Relaxed point defects in Zn2TeSe (P-4m2)

Each is one defect in a periodic cell, named by the atoms that it adds and removes. Nearby atoms may have rearranged, and its site needn't be the most stable one. Unless it was free, the lattice is the bulk crystal's, which may come from another functional.

One Zn vacancy (Se16Te16Zn31, net moment 0.6 μB), relaxed in r2SCAN+rVV10:
63
Lattice="-8.3044 -8.3044 0 8.3044 -8.3044 0 0 24.9133 11.6941" pbc="T T T"
Te 0 -8.364 0.019
Te 0 -4.093 0.019
Te 0 -16.356 0.087
Te 0 -12.71 0.087
Zn -4.152 -2.076 1.549
Zn 4.152 -2.076 1.549
Zn 0 -10.523 1.567
Zn -4.167 -6.228 1.627
Zn 0 -6.228 1.565
Zn 4.167 -6.228 1.627
Zn 0 -1.934 1.567
Se -2.053 2.076 2.833
Se 2.053 2.076 2.833
Se -2.057 -6.228 2.929
Se 2.057 -6.228 2.929
Se -6.224 -2.107 2.92
Se 6.224 -2.107 2.92
Se -2.08 -2.046 2.92
Se 2.08 -2.046 2.92
Zn -2.097 0.099 4.221
Zn 2.097 0.099 4.221
Zn -2.097 4.053 4.221
Zn 2.097 4.053 4.221
Zn -2.078 -4.132 4.262
Zn 2.078 -4.132 4.262
Zn -6.226 -0.02 4.262
Zn 6.226 -0.02 4.262
Te 0 -4.143 5.842
Te 0 0.007 5.814
Te 0 4.145 5.814
Te 0 8.296 5.842
Te -4.149 4.159 5.852
Te 4.149 4.159 5.852
Te -4.156 8.298 5.852
Te 4.156 8.298 5.852
Zn 0 2.076 7.393
Zn -4.152 6.228 7.44
Zn 0 6.207 7.406
Zn 4.152 6.228 7.44
Zn -4.152 10.381 7.415
Zn 0 10.381 7.414
Zn 4.152 10.381 7.415
Zn 0 14.554 7.406
Se -2.062 6.24 8.784
Se 2.062 6.24 8.784
Se -6.239 10.381 8.774
Se -2.078 10.381 8.761
Se 2.078 10.381 8.761
Se 6.239 10.381 8.774
Se -2.062 14.521 8.784
Se 2.062 14.521 8.784
Zn -6.226 12.463 10.126
Zn 6.226 12.463 10.126
Zn -2.078 16.602 10.126
Zn 2.078 16.602 10.126
Zn -2.011 8.32 10.157
Zn 2.011 8.32 10.157
Zn -2.011 12.441 10.157
Zn 2.011 12.441 10.157
Te -4.146 12.441 11.687
Te 4.146 12.441 11.687
Te -4.158 16.624 11.687
Te 4.158 16.624 11.687

As in place of one Se atom (AsSe23Te24Zn48, charge -1), relaxed in r2SCAN+rVV10:
96
Lattice="8.3044 0 -11.6941 4.1522 12.4567 -5.8471 8.3044 4.1522 11.6941" pbc="T T T"
Se 10.38 6.23 -14.617
Se 10.394 10.387 -14.611
Zn 10.392 8.309 -13.26
Zn 10.414 12.476 -13.255
Zn 14.532 12.54 -13.312
Te 8.307 8.3 -11.692
Te 12.463 8.296 -11.681
Te 12.472 12.439 -11.679
Te 8.314 12.455 -11.695
Zn 8.396 2.071 -10.073
Zn 8.316 6.205 -10.125
Zn 12.425 6.198 -10.128
Zn 8.303 10.38 -10.121
Zn 12.442 10.383 -10.121
Zn 16.605 14.533 -10.145
As 10.377 2.071 -8.763
Se 6.236 6.22 -8.765
Se 10.375 6.231 -8.751
Se 10.376 10.379 -8.765
Se 14.527 10.375 -8.765
Zn 10.385 4.066 -7.473
Zn 6.257 4.133 -7.407
Zn 6.239 8.302 -7.416
Zn 10.376 8.301 -7.426
Zn 14.53 8.298 -7.415
Zn 6.239 12.454 -7.399
Zn 10.371 12.46 -7.422
Zn 14.538 12.462 -7.42
Te 8.32 12.474 -5.854
Te 12.456 12.469 -5.854
Te 4.163 4.15 -5.84
Te 8.323 4.162 -5.839
Te 12.443 4.164 -5.839
Te 4.159 8.308 -5.84
Te 8.312 8.312 -5.84
Te 12.449 8.307 -5.842
Te 16.615 12.46 -5.844
Zn 4.155 2.074 -4.268
Zn 8.299 2.077 -4.298
Zn 4.154 6.23 -4.272
Zn 8.298 6.224 -4.285
Zn 12.456 6.219 -4.276
Zn 4.172 10.404 -4.276
Zn 8.283 10.406 -4.282
Zn 12.442 10.392 -4.279
Zn 16.607 10.382 -4.27
Zn 12.451 14.537 -4.264
Zn 16.62 14.543 -4.268
Se 2.08 2.075 -2.916
Se 6.236 2.082 -2.921
Se 10.377 2.078 -2.93
Se 6.232 6.236 -2.924
Se 10.377 6.241 -2.922
Se 14.529 6.238 -2.915
Se 6.23 10.379 -2.906
Se 10.368 10.393 -2.923
Se 14.522 10.391 -2.93
Se 14.541 14.535 -2.922
Zn 14.547 4.148 -1.577
Zn 2.086 4.155 -1.551
Zn 6.216 4.163 -1.574
Zn 10.382 4.156 -1.576
Zn 6.222 8.312 -1.576
Zn 10.374 8.319 -1.566
Zn 14.546 8.317 -1.567
Zn 10.355 12.48 -1.566
Zn 14.538 12.462 -1.564
Te 4.166 4.129 -0.005
Te 8.301 4.149 -0.006
Te 12.46 4.159 -0.007
Te 16.603 4.16 -0.014
Te 8.294 8.307 0.01
Te 12.454 8.299 0.002
Te 16.603 8.293 -0.011
Te 8.29 12.442 0.012
Te 12.452 12.457 -0.002
Zn 4.055 2.071 1.629
Zn 8.286 6.223 1.575
Zn 12.461 6.224 1.589
Zn 8.305 10.392 1.581
Zn 12.463 10.382 1.577
Zn 12.453 14.536 1.573
Se 6.23 2.077 2.907
Se 6.209 6.221 2.925
Se 10.368 6.227 2.924
Se 14.536 6.228 2.914
Se 10.387 10.373 2.935
Se 10.373 14.526 2.917
Se 14.531 14.531 2.923
Zn 6.204 4.136 4.278
Zn 10.389 4.154 4.285
Zn 10.396 8.3 4.287
Zn 10.395 12.46 4.279
Te 8.299 4.157 5.843
Te 8.307 8.3 5.852
Zn 8.305 6.224 7.431

As in place of one Se atom (AsSe23Te24Zn48, atomic moments summing to 0.7 μB), relaxed in r2SCAN+rVV10:
96
Lattice="8.3044 0 -11.6941 4.1522 12.4567 -5.8471 8.3044 4.1522 11.6941" pbc="T T T"
Se 10.387 10.383 -14.621
Zn 14.553 12.461 -13.355
Zn 10.381 8.304 -13.273
Zn 10.387 12.467 -13.273
Te 8.298 4.13 -11.683
Te 12.457 8.302 -11.701
Te 8.31 12.455 -11.7
Te 12.478 12.464 -11.724
Zn 8.315 2.053 -10.051
Zn 8.305 6.218 -10.132
Zn 12.434 6.222 -10.113
Zn 8.298 10.377 -10.133
Zn 12.462 10.383 -10.132
Zn 16.61 14.54 -10.145
As 10.359 2.097 -8.772
Se 6.23 6.222 -8.775
Se 10.368 6.27 -8.762
Se 6.231 10.38 -8.774
Se 10.38 10.408 -8.784
Se 14.534 10.39 -8.773
Zn 10.398 4.127 -7.495
Zn 6.237 4.141 -7.42
Zn 6.233 8.301 -7.426
Zn 10.387 8.33 -7.427
Zn 14.533 8.302 -7.422
Zn 6.233 12.453 -7.405
Zn 10.384 12.468 -7.415
Zn 14.538 12.467 -7.415
Te 8.319 4.166 -5.86
Te 12.448 4.171 -5.852
Te 4.156 8.302 -5.853
Te 8.309 8.308 -5.857
Te 12.458 8.312 -5.852
Te 8.313 12.468 -5.835
Te 12.461 12.459 -5.844
Te 16.613 12.456 -5.845
Zn 4.146 2.077 -4.283
Zn 8.307 2.085 -4.296
Zn 4.15 6.23 -4.281
Zn 8.302 6.229 -4.284
Zn 12.461 6.235 -4.28
Zn 4.159 10.386 -4.285
Zn 8.306 10.381 -4.283
Zn 12.454 10.383 -4.276
Zn 16.607 10.38 -4.277
Zn 12.476 14.538 -4.276
Zn 16.615 14.538 -4.279
Se 2.077 2.072 -2.926
Se 6.228 2.076 -2.932
Se 10.381 2.079 -2.93
Se 2.077 6.218 -2.92
Se 6.22 6.207 -2.917
Se 10.378 6.232 -2.928
Se 14.536 6.228 -2.922
Se 6.23 10.343 -2.932
Se 10.379 10.385 -2.924
Se 14.533 10.378 -2.926
Se 10.421 14.531 -2.919
Se 14.547 14.535 -2.925
Zn 2.077 4.144 -1.556
Zn 6.221 4.139 -1.56
Zn 14.536 4.147 -1.575
Zn 10.379 4.156 -1.577
Zn 6.235 8.285 -1.574
Zn 10.385 8.309 -1.575
Zn 14.537 8.304 -1.567
Zn 10.384 12.462 -1.568
Zn 14.531 12.456 -1.577
Te 4.143 4.131 0.039
Te 8.301 4.159 0.002
Te 12.455 4.153 -0.005
Te 16.601 4.158 0.001
Te 8.308 8.308 -0.002
Te 12.456 8.308 -0.002
Te 8.293 12.455 -0.018
Te 12.462 12.455 0
Te 16.607 12.452 -0.011
Zn 8.294 6.232 1.575
Zn 12.433 6.228 1.566
Zn 8.306 10.384 1.568
Zn 12.459 10.383 1.57
Zn 12.458 14.536 1.567
Zn 4.142 2.041 1.672
Se 6.218 6.226 2.923
Se 10.366 6.228 2.925
Se 14.489 6.228 2.915
Se 10.382 10.385 2.922
Se 10.378 14.53 2.912
Zn 6.222 4.143 4.28
Zn 10.383 4.153 4.275
Zn 10.382 8.306 4.273
Zn 10.386 12.463 4.276
Te 8.307 4.156 5.845
Te 8.304 8.306 5.842
Te 12.459 8.305 5.841
Zn 8.303 6.231 7.417

Li in place of one Zn atom (LiSe12Te12Zn23, charge +1), relaxed in r2SCAN+rVV10:
48
Lattice="-4.1522 -8.3044 -5.8471 4.1522 -8.3044 5.8471 -8.3044 4.1522 5.8471" pbc="T T T"
Se -5.392 -6.233 -2.586
Se -2.939 -6.232 -2.648
Zn -2.055 -12.429 -1.708
Zn -2.248 -8.391 -1.509
Zn -2.248 -4.064 -1.514
Zn -6.046 -8.349 -1.354
Zn -6.01 -4.106 -1.426
Te -8.271 -4.243 -0.113
Te -0.075 -4.181 -0.084
Te -4.076 -12.415 -0.003
Te -8.283 -8.26 -0.042
Te -4.092 -8.412 0.296
Te -4.094 -4.032 0.286
Li -0.092 -14.536 1.106
Zn -7.682 -2.112 1.15
Zn -0.082 -10.357 1.435
Zn -0.034 -6.22 1.517
Zn -0.04 -2.084 1.469
Zn -8.304 -6.228 1.6
Zn -4.09 -6.218 1.665
Zn -4.141 -10.514 1.769
Zn -4.042 -1.944 1.786
Se 1.956 -10.413 2.836
Se -10.44 -6.184 2.832
Se -6.285 -10.399 2.91
Se -6.216 -6.216 2.9
Se -2.016 -10.428 2.985
Se -2.012 -6.207 2.985
Se -6.174 -2.057 2.992
Se -1.961 -2.013 3.025
Zn 2.109 -8.318 4.134
Zn -6.27 -12.442 4.227
Zn -6.28 -8.305 4.205
Zn -2.045 -8.314 4.273
Zn -6.239 -4.202 4.284
Zn -2.044 -4.116 4.318
Zn -6.254 0.036 4.295
Te -8.34 -8.218 5.698
Te -8.372 -4.095 5.747
Te 0.074 -8.371 5.821
Te -4.188 -8.29 5.794
Te -4.161 -4.169 5.839
Zn -0.562 -6.25 6.999
Zn -4.256 -6.243 7.422
Zn -4.177 -2.062 7.356
Se -2.162 -6.241 8.744
Se -6.257 -2.066 8.682
Te -4.18 -4.249 11.551

Li in place of one Zn atom (LiSe24Te24Zn47, charge -1), relaxed in r2SCAN+rVV10:
96
Lattice="8.3044 0 -11.6941 4.1522 12.4567 -5.8471 8.3044 4.1522 11.6941" pbc="T T T"
Se 10.382 6.244 -14.618
Se 10.389 10.393 -14.624
Zn 10.378 8.324 -13.272
Zn 10.348 12.492 -13.277
Zn 14.565 12.486 -13.28
Te 8.3 0.066 -11.681
Te 8.303 4.087 -11.686
Te 8.311 8.296 -11.692
Te 12.458 8.306 -11.7
Te 8.294 12.448 -11.676
Te 12.458 12.462 -11.721
Zn 8.304 6.17 -10.176
Zn 12.437 6.222 -10.133
Zn 8.295 10.368 -10.122
Zn 12.461 10.395 -10.143
Zn 16.611 14.526 -10.128
Li 8.299 2.08 -9.967
Se 10.468 2.073 -8.756
Se 6.234 6.211 -8.776
Se 10.372 6.215 -8.775
Se 6.229 10.366 -8.767
Se 10.385 10.378 -8.78
Se 14.536 10.373 -8.774
Zn 6.193 4.114 -7.429
Zn 10.409 4.114 -7.427
Zn 6.226 8.282 -7.427
Zn 10.377 8.291 -7.436
Zn 14.53 8.3 -7.41
Zn 6.18 12.442 -7.398
Zn 10.367 12.457 -7.424
Zn 14.54 12.454 -7.422
Te 8.301 4.149 -5.872
Te 8.307 8.309 -5.855
Te 8.299 12.468 -5.858
Te 12.458 12.462 -5.86
Te 4.14 4.154 -5.828
Te 12.466 4.159 -5.828
Te 4.158 8.307 -5.847
Te 12.446 8.302 -5.848
Te 16.611 12.457 -5.848
Zn 4.132 2.075 -4.273
Zn 8.296 2.078 -4.298
Zn 4.147 6.237 -4.278
Zn 8.307 6.22 -4.297
Zn 12.472 6.231 -4.259
Zn 4.153 10.435 -4.33
Zn 8.299 10.395 -4.289
Zn 12.453 10.387 -4.289
Zn 16.608 10.385 -4.269
Zn 12.481 14.535 -4.278
Zn 16.627 14.546 -4.282
Se 2.074 2.076 -2.916
Se 6.225 2.076 -2.935
Se 10.374 2.072 -2.933
Se 6.233 6.23 -2.931
Se 10.377 6.23 -2.929
Se 14.531 6.231 -2.91
Se 6.225 10.388 -2.935
Se 10.378 10.382 -2.932
Se 14.521 10.389 -2.933
Se 10.421 14.532 -2.919
Se 14.55 14.535 -2.925
Zn 14.575 4.133 -1.554
Zn 2.03 4.171 -1.555
Zn 6.217 4.152 -1.575
Zn 10.393 4.15 -1.574
Zn 6.224 8.318 -1.587
Zn 10.387 8.307 -1.569
Zn 14.572 8.323 -1.55
Zn 10.391 12.454 -1.567
Zn 14.545 12.457 -1.57
Te 4.145 4.147 -0.009
Te 8.304 4.149 -0.012
Te 12.461 4.159 -0.009
Te 8.298 8.301 -0.006
Te 12.457 8.291 -0.006
Te 8.32 12.441 0.012
Te 12.465 12.445 0.003
Zn 4.178 2.079 1.595
Zn 8.281 6.225 1.567
Zn 12.425 6.225 1.595
Zn 8.318 10.372 1.577
Zn 12.466 10.359 1.571
Zn 12.463 14.524 1.573
Se 6.211 6.226 2.923
Se 10.337 6.223 2.93
Se 14.439 6.226 2.939
Se 10.389 10.367 2.934
Se 10.378 14.521 2.918
Zn 6.232 4.152 4.285
Zn 10.383 4.151 4.285
Zn 10.375 8.292 4.293
Zn 10.391 12.452 4.279
Te 8.307 4.151 5.856
Te 8.297 8.3 5.858
Zn 8.301 6.223 7.441

Ag in place of one Zn atom (AgSe12Te12Zn23, charge -1), loosely relaxed in r2SCAN+rVV10:
48
Lattice="-4.1522 -8.3044 -5.8471 4.1522 -8.3044 5.8471 -8.3044 4.1522 5.8471" pbc="T T T"
Se -2.084 -10.342 -2.933
Se -6.393 -6.235 -2.843
Zn -2.068 -12.427 -1.593
Zn -6.255 -8.289 -1.551
Zn -2.031 -8.276 -1.559
Zn -6.274 -4.17 -1.563
Zn -2.039 -4.156 -1.556
Te -4.145 -8.302 -0.016
Te -8.333 -4.128 0.018
Te -4.155 -4.145 -0.027
Te 0.018 -4.145 0.034
Zn -0.018 -10.427 1.528
Zn -4.142 -6.22 1.543
Zn 0.001 -2.035 1.544
Zn -4.154 -10.383 1.554
Zn -8.315 -6.216 1.57
Zn 0.005 -6.232 1.573
Zn -8.272 -2.058 1.598
Zn -4.128 -2.076 1.554
Ag -0.008 -14.534 1.667
Se -6.221 -10.382 2.914
Se -2.081 -10.395 2.912
Se 2.053 -10.416 2.893
Se -6.211 -6.203 2.895
Se -2.075 -6.231 2.919
Se 2.069 -6.234 2.927
Se -6.179 -2.067 2.926
Se -2.069 -2.064 2.925
Se -10.232 -2.061 3.005
Zn 2.084 -8.342 4.245
Zn -6.248 -12.482 4.261
Zn -6.239 -8.279 4.256
Zn -2.065 -8.321 4.267
Zn -6.22 -4.144 4.272
Zn -2.057 -4.145 4.267
Zn -6.224 0.001 4.29
Te -8.308 -8.272 5.764
Te -4.15 -8.314 5.822
Te 0.006 -8.305 5.829
Te -4.14 -4.159 5.842
Te 0.007 -4.161 5.839
Te -8.276 -4.155 5.873
Te -4.163 -0.015 5.883
Zn -4.18 -6.252 7.403
Zn -0.043 -6.239 7.422
Zn -4.163 -2.094 7.434
Se -2.113 -6.256 8.753
Te -4.166 -4.192 11.618

Ag in place of one Zn atom (AgSe12Te12Zn23, charge +1), relaxed in r2SCAN+rVV10:
48
Lattice="-4.1522 -8.3044 -5.8471 4.1522 -8.3044 5.8471 -8.3044 4.1522 5.8471" pbc="T T T"
Se -6.362 -6.238 -2.875
Zn -2.1 -12.437 -1.624
Zn -2.055 -8.277 -1.556
Zn -6.269 -4.175 -1.559
Zn -2.064 -4.159 -1.555
Zn -6.256 -8.289 -1.545
Te -4.152 -8.297 -0.022
Te -8.324 -4.129 0.012
Te -4.163 -4.144 -0.028
Te 0.005 -4.117 0.016
Zn -4.145 -10.386 1.544
Zn -4.144 -6.223 1.55
Ag -0.014 -14.527 1.588
Zn -0.019 -10.43 1.592
Zn -8.317 -6.221 1.567
Zn -0.01 -6.233 1.584
Zn -8.272 -2.057 1.608
Zn -4.138 -2.075 1.565
Zn -0.011 -2.018 1.61
Se -6.217 -10.38 2.882
Se -2.083 -10.407 2.91
Se -10.383 -6.186 2.911
Se -6.22 -6.206 2.882
Se -2.078 -6.232 2.91
Se -6.191 -2.066 2.924
Se -2.077 -2.059 2.927
Se -10.26 -2.065 2.978
Zn -6.198 -12.458 4.227
Zn -6.193 -8.287 4.214
Zn 2.042 -8.329 4.233
Zn -2.069 -8.321 4.255
Zn -2.058 -4.153 4.266
Zn -6.209 -4.149 4.257
Zn -6.227 0.005 4.28
Te -8.295 -8.268 5.72
Te -4.147 -8.316 5.819
Te -0.008 -8.308 5.829
Te -8.278 -4.178 5.847
Te -4.142 -4.162 5.829
Te 0.009 -4.165 5.825
Te -4.169 -0.004 5.863
Zn -4.177 -6.247 7.402
Zn -0.044 -6.231 7.431
Zn -4.162 -2.091 7.418
Se -6.24 -6.266 8.746
Se -6.237 -2.085 8.75
Se -2.116 -6.248 8.752
Te -4.155 -4.184 11.576

Ag in place of one Zn atom (AgSe12Te12Zn23, atomic moments summing to 0.7 μB), loosely relaxed in r2SCAN+rVV10:
48
Lattice="-4.1522 -8.3044 -5.8471 4.1522 -8.3044 5.8471 -8.3044 4.1522 5.8471" pbc="T T T"
Se -2.076 -10.342 -2.924
Se -6.381 -6.238 -2.853
Zn -2.09 -12.434 -1.602
Zn -6.271 -4.172 -1.557
Zn -6.256 -8.291 -1.541
Zn -2.051 -8.277 -1.55
Zn -2.059 -4.163 -1.544
Te -4.153 -8.299 -0.011
Te -8.324 -4.129 0.022
Te -4.166 -4.148 -0.016
Te 0.012 -4.121 0.032
Zn -4.146 -10.383 1.547
Ag -0.013 -14.533 1.634
Zn -0.013 -10.433 1.582
Zn -8.313 -6.222 1.567
Zn -4.145 -6.223 1.551
Zn -0.005 -6.235 1.582
Zn -8.269 -2.061 1.604
Zn -4.133 -2.078 1.56
Zn 0 -2.012 1.593
Se -6.218 -10.38 2.894
Se -2.082 -10.4 2.918
Se -6.218 -6.21 2.895
Se -2.077 -6.232 2.918
Se 2.068 -6.234 2.918
Se -6.186 -2.068 2.929
Se -2.072 -2.061 2.93
Se -10.245 -2.064 2.997
Zn -6.204 -12.46 4.238
Zn -6.189 -8.292 4.232
Zn 2.045 -8.333 4.238
Zn -2.066 -8.318 4.266
Zn -6.208 -4.149 4.264
Zn -2.059 -4.149 4.269
Zn -6.224 0 4.286
Te -8.291 -8.278 5.74
Te -4.139 -8.318 5.832
Te -0.008 -8.305 5.841
Te -4.139 -4.16 5.839
Te 0.002 -4.161 5.839
Te -8.275 -4.178 5.86
Te -4.168 -0.011 5.877
Zn -4.174 -6.248 7.401
Zn -0.049 -6.232 7.428
Zn -4.164 -2.093 7.422
Se -6.238 -6.268 8.754
Se -2.116 -6.249 8.762
Te -4.158 -4.177 11.585

Cu in place of one Zn atom (CuSe12Te12Zn23, charge -1), relaxed in r2SCAN+rVV10:
48
Lattice="-4.1522 -8.3044 -5.8471 4.1522 -8.3044 5.8471 -8.3044 4.1522 5.8471" pbc="T T T"
Se -6.209 -6.226 -2.952
Se -2.1 -6.222 -2.951
Se -2.08 -10.365 -2.929
Zn -2.029 -12.43 -1.554
Zn -6.229 -8.262 -1.604
Zn -2.072 -8.258 -1.6
Zn -6.238 -4.193 -1.595
Zn -2.071 -4.185 -1.599
Te -0.004 -16.553 0.038
Te -4.143 -12.461 -0.001
Te 0.004 -12.518 0.029
Te -8.297 -8.308 -0.001
Te -4.156 -8.308 -0.011
Te -0.004 -8.307 -0.003
Te -4.154 -4.15 -0.014
Te -0.005 -4.154 0.001
Te -8.308 -4.145 -0.006
Zn -0.01 -10.424 1.531
Zn -0.006 -2.045 1.536
Cu -0.004 -14.534 1.607
Zn -4.167 -10.383 1.571
Zn -8.315 -6.221 1.566
Zn -4.149 -6.228 1.554
Zn 0.01 -6.235 1.574
Zn -8.339 -2.079 1.594
Zn -4.143 -2.076 1.557
Se -6.233 -10.382 2.935
Se -2.08 -10.389 2.918
Se -6.224 -6.215 2.913
Se -2.074 -6.232 2.924
Se 2.08 -6.23 2.936
Se -6.221 -2.069 2.914
Se -2.075 -2.073 2.922
Zn -6.273 -12.477 4.304
Zn -6.266 -8.282 4.294
Zn -2.063 -8.319 4.278
Zn 2.12 -8.331 4.294
Zn -6.23 -4.139 4.273
Zn -2.058 -4.146 4.274
Zn -6.227 0.003 4.28
Te -4.151 -8.312 5.836
Te 0.009 -8.299 5.844
Te -4.148 -4.154 5.841
Zn -4.161 -6.242 7.413
Zn 0.024 -6.231 7.443
Zn -4.156 -2.08 7.424
Se -6.235 -6.24 8.757
Se -2.081 -6.236 8.763

Cu in place of one Zn atom (CuSe12Te12Zn23, charge +1), relaxed in r2SCAN+rVV10:
48
Lattice="-4.1522 -8.3044 -5.8471 4.1522 -8.3044 5.8471 -8.3044 4.1522 5.8471" pbc="T T T"
Se -6.199 -6.227 -2.96
Se -2.102 -6.233 -2.951
Zn -2.071 -12.457 -1.57
Zn -6.229 -8.271 -1.586
Zn -2.078 -8.282 -1.576
Zn -6.229 -4.183 -1.576
Zn -2.081 -4.183 -1.579
Te -4.156 -8.297 -0.014
Te -8.301 -4.146 -0.01
Te -4.158 -4.15 -0.002
Te -0.001 -4.122 -0.002
Cu -0.006 -14.534 1.601
Zn -4.144 -10.387 1.559
Zn 0.001 -10.429 1.593
Zn -8.314 -6.229 1.568
Zn -4.17 -6.232 1.581
Zn -0.01 -6.232 1.583
Zn -8.337 -2.076 1.6
Zn -4.168 -2.071 1.587
Zn -0.004 -2.02 1.598
Se -6.218 -10.381 2.897
Se -2.071 -10.399 2.916
Se -10.374 -6.219 2.924
Se -6.242 -6.226 2.922
Se -2.08 -6.235 2.916
Se -6.241 -2.073 2.924
Se -2.078 -2.063 2.917
Zn -6.229 -12.448 4.269
Zn -6.229 -8.308 4.265
Zn -2.056 -8.314 4.275
Zn 2.078 -8.295 4.274
Zn -2.056 -4.153 4.268
Zn -6.22 -4.149 4.273
Zn -6.227 0.006 4.277
Te -8.302 -12.369 5.838
Te -8.295 -8.39 5.839
Te -4.146 -8.313 5.83
Te 0.007 -8.3 5.85
Te -8.301 -4.18 5.84
Te -4.138 -4.157 5.83
Te 0.005 -4.164 5.839
Te -4.15 0 5.835
Zn -4.159 -6.236 7.416
Zn -4.154 -2.083 7.417
Zn 0.013 -6.223 7.461
Se -6.221 -6.242 8.772
Se -2.088 -6.228 8.767
Se -6.23 -2.072 8.751

Cu in place of one Zn atom (CuSe12Te12Zn23, atomic moments summing to 0.7 μB), relaxed in r2SCAN+rVV10:
48
Lattice="-4.1522 -8.3044 -5.8471 4.1522 -8.3044 5.8471 -8.3044 4.1522 5.8471" pbc="T T T"
Se -6.205 -6.227 -2.948
Se -2.088 -6.23 -2.941
Zn -2.064 -12.448 -1.568
Zn -6.224 -8.271 -1.585
Zn -2.074 -8.275 -1.573
Zn -6.222 -4.183 -1.576
Zn -2.075 -4.182 -1.578
Te -8.295 -8.307 -0.004
Te -4.154 -8.303 -0.003
Te -4.15 -4.152 0
Te -8.294 -4.15 -0.001
Te 0.002 -4.131 0.005
Cu -0.007 -14.534 1.607
Zn -4.142 -10.387 1.557
Zn 0.005 -10.43 1.577
Zn -8.31 -6.23 1.565
Zn -4.154 -6.232 1.566
Zn 0.003 -6.235 1.577
Zn -8.329 -2.078 1.59
Zn -4.148 -2.075 1.569
Zn 0.004 -2.021 1.58
Se -6.216 -10.378 2.906
Se -2.066 -10.397 2.92
Se -10.372 -6.214 2.928
Se -6.228 -6.227 2.918
Se -2.071 -6.234 2.919
Se -6.226 -2.073 2.92
Se -2.069 -2.067 2.923
Zn -6.221 -12.452 4.275
Zn -6.223 -8.302 4.273
Zn -2.053 -8.315 4.274
Zn 2.084 -8.307 4.28
Zn -2.054 -4.153 4.272
Zn -6.213 -4.148 4.268
Zn -6.221 0.003 4.278
Te -8.295 -12.373 5.843
Te -8.294 -8.384 5.845
Te -4.137 -8.311 5.837
Te -8.293 -4.174 5.844
Te -4.138 -4.156 5.839
Te 0.008 -4.163 5.845
Te 0.006 -8.3 5.853
Zn -4.154 -6.237 7.413
Zn 0.019 -6.228 7.446
Zn -4.152 -2.081 7.415
Se -6.219 -6.241 8.772
Se -2.08 -6.229 8.77
Se -6.224 -2.075 8.764

Sb in place of one Te atom (SbSe12Te11Zn24, charge +1, atomic moments summing to 1.2 μB), relaxed in r2SCAN+rVV10:
48
Lattice="-4.1522 -8.3044 -5.8471 4.1522 -8.3044 5.8471 -8.3044 4.1522 5.8471" pbc="T T T"
Sb -4.138 -8.304 -5.828
Se -2.054 -10.388 -2.887
Se -6.251 -6.224 -2.887
Se -2.055 -6.204 -2.883
Zn -2.058 -12.471 -1.554
Zn -2.071 -8.296 -1.56
Zn -6.273 -4.142 -1.556
Zn -6.237 -8.303 -1.542
Zn -2.124 -4.125 -1.537
Te -4.141 -12.463 -0.002
Te -4.15 -8.294 0.004
Te -8.403 -4.146 0.008
Te -4.207 -4.141 0.031
Te -0.019 -4.082 0.001
Zn -4.138 -10.38 1.551
Zn -0.001 -10.408 1.57
Zn -8.317 -6.235 1.573
Zn -4.165 -6.233 1.583
Zn -0.015 -6.212 1.56
Zn -8.314 -2.065 1.578
Zn -4.157 -2.063 1.597
Zn -0.001 -14.568 1.68
Zn -0.005 -2.04 1.678
Se -6.23 -10.361 2.874
Se -2.065 -10.393 2.915
Se -6.242 -6.223 2.917
Se -2.067 -6.232 2.915
Se -6.24 -2.063 2.922
Se -2.093 -2.078 2.962
Zn -6.254 -12.457 4.146
Zn -6.188 -8.301 4.249
Zn 2.152 -8.301 4.155
Zn -2.01 -8.312 4.252
Zn -2.062 -4.171 4.285
Zn -6.211 -4.147 4.259
Zn -6.238 0.011 4.272
Te -8.263 -8.372 5.846
Te -4.098 -8.325 5.815
Te 0.105 -8.316 5.83
Te -8.29 -4.157 5.841
Te -4.146 -4.16 5.836
Te -4.168 0.014 5.84
Zn -4.15 -6.253 7.38
Zn 0.019 -6.234 7.401
Zn -4.16 -2.07 7.382
Se -6.216 -6.257 8.733
Se -2.073 -6.253 8.723
Se -6.229 -2.05 8.729

Sb in place of one Te atom (SbSe12Te11Zn24, charge +3), relaxed in r2SCAN+rVV10:
48
Lattice="-4.1522 -8.3044 -5.8471 4.1522 -8.3044 5.8471 -8.3044 4.1522 5.8471" pbc="T T T"
Sb -4.151 -8.303 -5.781
Se -6.249 -6.21 -2.866
Se -2.058 -10.399 -2.848
Se -2.073 -6.192 -2.844
Zn -2.046 -12.494 -1.535
Zn -6.244 -8.295 -1.525
Zn -2.069 -8.296 -1.534
Zn -6.336 -4.129 -1.547
Zn -2.177 -4.109 -1.507
Te -4.126 -12.459 0.004
Te -4.155 -8.287 0.006
Te -8.543 -4.142 0.042
Te -0.039 -4.067 -0.008
Te -4.27 -4.132 0.061
Zn -4.134 -10.369 1.558
Zn -0.006 -10.416 1.571
Zn -8.345 -6.251 1.608
Zn -4.17 -6.244 1.616
Zn -0.015 -6.208 1.56
Zn -8.347 -2.037 1.618
Zn 0.001 -14.54 1.726
Zn -4.143 -2.064 1.65
Zn 0.021 -2.074 1.724
Se -6.246 -10.351 2.847
Se -2.059 -10.398 2.913
Se -6.256 -6.225 2.917
Se -2.048 -6.227 2.914
Se -6.253 -2.057 2.917
Se -2.068 -2.073 2.979
Zn -6.272 -12.471 4.018
Zn 2.218 -8.315 4.032
Zn -6.174 -8.298 4.245
Zn -1.926 -8.309 4.229
Zn -2.046 -4.177 4.296
Zn -6.214 -4.145 4.251
Zn -6.265 0.011 4.264
Te -8.24 -8.39 5.841
Te -4.038 -8.348 5.778
Te 0.246 -8.321 5.839
Te -8.28 -4.158 5.838
Te -4.146 -4.153 5.809
Te -4.194 0.03 5.822
Zn -4.153 -6.266 7.325
Zn -4.163 -2.062 7.349
Zn 0.042 -6.223 7.417
Se -6.201 -6.286 8.695
Se -2.086 -6.276 8.676
Se -6.217 -2.039 8.7
